Relaxed structures: C2/m HgCdO2(100) on P63/mmc InGaO3(10-12)

2 cells of HgCdO2(100) on 1 of InGaO3(10-12), with [010] along [1-210]; the film is strained by +3.1% and −4.1% in the plane and +0.1% along its normal. The learned potential PET-MAD placed the film on the substrate, for up to three pairs of terminations. DFT then relaxed up to 6 Å on each side of the interface, with the rest of the substrate held and the rest of the film rigid, and the same atoms of each slab alone.

The interface (16 Cd, 14 Ga, 16 Hg, 14 In and 74 O atoms), relaxed in r2SCAN+rVV10:
134
Lattice="3.3215 0 0 0 13.3323 0 0 0 53.76" pbc="T T F"
O 1.643 6.358 6.643
O 1.664 2.352 6.929
O 3.318 10.963 7.415
Ga 0.003 2.117 7.589
In 3.307 5.934 7.687
In 1.659 12.188 8.068
O 3.321 0.28 8.242
Ga 0 9.484 8.536
O 3.319 7.758 9.11
O 0.001 3.117 9.23
O 1.665 5.364 9.207
O 1.662 10.02 9.293
Ga 1.662 3.62 10.029
O 1.662 12.451 10.217
In 0.001 0.505 10.51
In 1.659 7.049 10.48
O 1.663 1.823 10.919
Ga 1.661 10.677 11.071
O 1.66 4.423 11.807
O 0 6.609 11.802
O 1.661 8.874 11.766
O 0.001 11.049 11.865
O 0 0.339 12.696
Ga 0 4.827 12.674
In 1.661 1.701 13.107
In 0 8.367 13.107
O 0 3.063 13.518
Ga 0 11.907 13.539
O 0 5.655 14.404
O 1.661 7.832 14.426
O 0 10.143 14.383
O 1.661 12.321 14.404
O 1.661 1.58 15.291
Ga 1.661 6.069 15.269
In 0 2.942 15.702
In 1.661 9.608 15.702
O 1.661 4.305 16.113
Ga 1.661 13.148 16.134
O 0 0.23 16.999
O 1.661 6.896 16.999
O 0 9.074 17.021
O 1.661 11.385 16.978
O 0 2.821 17.886
Ga 0 7.31 17.864
In 1.661 4.184 18.297
In 0 10.85 18.297
Ga 0 1.057 18.729
O 0 5.546 18.708
O 0.005 12.651 19.503
O 1.664 1.43 19.647
O 3.286 8.107 19.608
O 1.66 10.303 19.57
O 1.664 4.072 20.524
Ga 1.615 8.57 20.466
In 1.67 12.124 20.792
In 3.31 5.484 20.909
Ga 1.68 2.253 21.343
O 1.645 6.796 21.356
O 0.021 11.5 21.93
O 0.022 2.595 22.135
O 1.511 9.33 22.183
O 1.655 0.437 22.339
Ga 3.13 9.908 23.048
O 3.309 5.413 23.171
In 3.281 13.012 23.489
In 1.556 6.964 23.557
Ga 0.073 3.639 23.691
O 3.199 8.246 24.004
O 1.743 3.193 24.404
O 2.629 11.167 24.358
O 0.573 0.238 25.428
O 1.489 6.691 25.711
Hg 0.926 11.594 26.183
Cd 2.143 1.663 26.274
Cd 3.01 8.307 26.311
Hg 0.983 4.903 26.422
O 1.296 9.745 26.94
O 0.449 3.073 26.999
O 2.295 1.054 28.445
O 2.829 7.745 28.519
Cd 1.138 9.237 29.146
Hg 2.518 12.527 29.103
Cd 0.661 2.531 29.172
Hg 2.604 5.893 29.185
O 2.353 4.034 29.841
O 2.77 10.704 29.838
O 0.909 2.009 31.319
O 0.909 8.675 31.319
Hg 0.902 0.179 32.068
Cd 2.568 3.51 32.064
Hg 0.902 6.845 32.068
Cd 2.568 10.176 32.064
O 0.903 5.01 32.809
O 0.903 11.677 32.809
O 2.57 2.784 34.237
O 2.57 9.45 34.237
Hg 2.563 0.954 34.985
Cd 0.907 4.285 34.981
Hg 2.563 7.62 34.985
Cd 0.907 10.951 34.981
O 2.564 5.785 35.726
O 2.564 12.451 35.726
O 0.909 3.559 37.154
O 0.909 10.225 37.154
Hg 0.902 1.729 37.902
Cd 2.568 5.06 37.899
Hg 0.902 8.395 37.902
Cd 2.568 11.726 37.899
O 0.903 6.56 38.643
O 0.903 13.226 38.643
O 2.57 4.334 40.071
O 2.57 11 40.071
Hg 2.563 2.504 40.82
Cd 0.907 5.835 40.816
Hg 2.563 9.17 40.82
Cd 0.907 12.501 40.816
O 2.564 0.669 41.561
O 2.564 7.335 41.561
O 0.909 5.381 43.088
O 0.909 12.047 43.088
Hg 0.909 3.501 43.67
Hg 0.909 10.167 43.67
Cd 2.569 0.158 43.772
Cd 2.569 6.824 43.772
O 0.907 1.632 44.267
O 0.907 8.298 44.267
O 2.573 6.515 46.122
O 2.573 13.181 46.122
Cd 0.911 1.371 46.52
Cd 0.911 8.037 46.52
Hg 2.573 4.6 46.637
Hg 2.573 11.266 46.637
O 2.571 2.695 47.11
O 2.571 9.361 47.11

The strained slab of C2/m HgCdO2(100) alone (16 Cd, 16 Hg and 32 O atoms), relaxed in r2SCAN+rVV10:
64
Lattice="3.3215 0 0 0 13.3323 0 0 0 34.56" pbc="T T F"
O 0.899 0.059 6.599
O 0.899 6.725 6.599
Hg 0.899 4.822 7.095
Hg 0.899 11.489 7.095
Cd 2.559 1.38 7.201
Cd 2.559 8.046 7.201
O 0.899 2.898 7.6
O 0.899 9.565 7.6
O 2.557 1.118 9.45
O 2.557 7.784 9.45
Cd 0.896 2.585 9.956
Cd 0.896 9.251 9.956
Hg 2.557 5.911 10.054
Hg 2.557 12.577 10.054
O 2.557 4.024 10.635
O 2.557 10.69 10.635
O 0.896 2.062 12.159
O 0.896 8.728 12.159
Hg 0.889 0.231 12.907
Cd 2.554 3.563 12.903
Hg 0.889 6.897 12.907
Cd 2.554 10.229 12.903
O 0.89 5.063 13.648
O 0.89 11.729 13.648
O 2.557 2.837 15.076
O 2.557 9.503 15.076
Hg 2.55 1.006 15.825
Cd 0.894 4.338 15.821
Hg 2.55 7.672 15.825
Cd 0.894 11.004 15.821
O 2.551 5.838 16.565
O 2.551 12.504 16.565
O 0.896 3.612 17.994
O 0.896 10.278 17.994
Hg 0.889 1.781 18.742
Cd 2.554 5.113 18.738
Hg 0.889 8.447 18.742
Cd 2.554 11.779 18.738
O 0.89 6.613 19.483
O 0.89 13.279 19.483
O 2.557 4.387 20.911
O 2.557 11.053 20.911
Hg 2.55 2.556 21.659
Cd 0.894 5.888 21.656
Hg 2.55 9.222 21.659
Cd 0.894 12.554 21.656
O 2.551 0.722 22.4
O 2.551 7.388 22.4
O 0.896 5.433 23.927
O 0.896 12.099 23.927
Hg 0.895 3.554 24.51
Hg 0.895 10.22 24.51
Cd 2.555 0.211 24.611
Cd 2.555 6.877 24.611
O 0.894 1.684 25.107
O 0.894 8.35 25.107
O 2.559 6.568 26.961
O 2.559 13.234 26.961
Cd 0.898 1.424 27.36
Cd 0.898 8.09 27.36
Hg 2.56 4.652 27.476
Hg 2.56 11.318 27.476
O 2.558 2.748 27.95
O 2.558 9.414 27.95
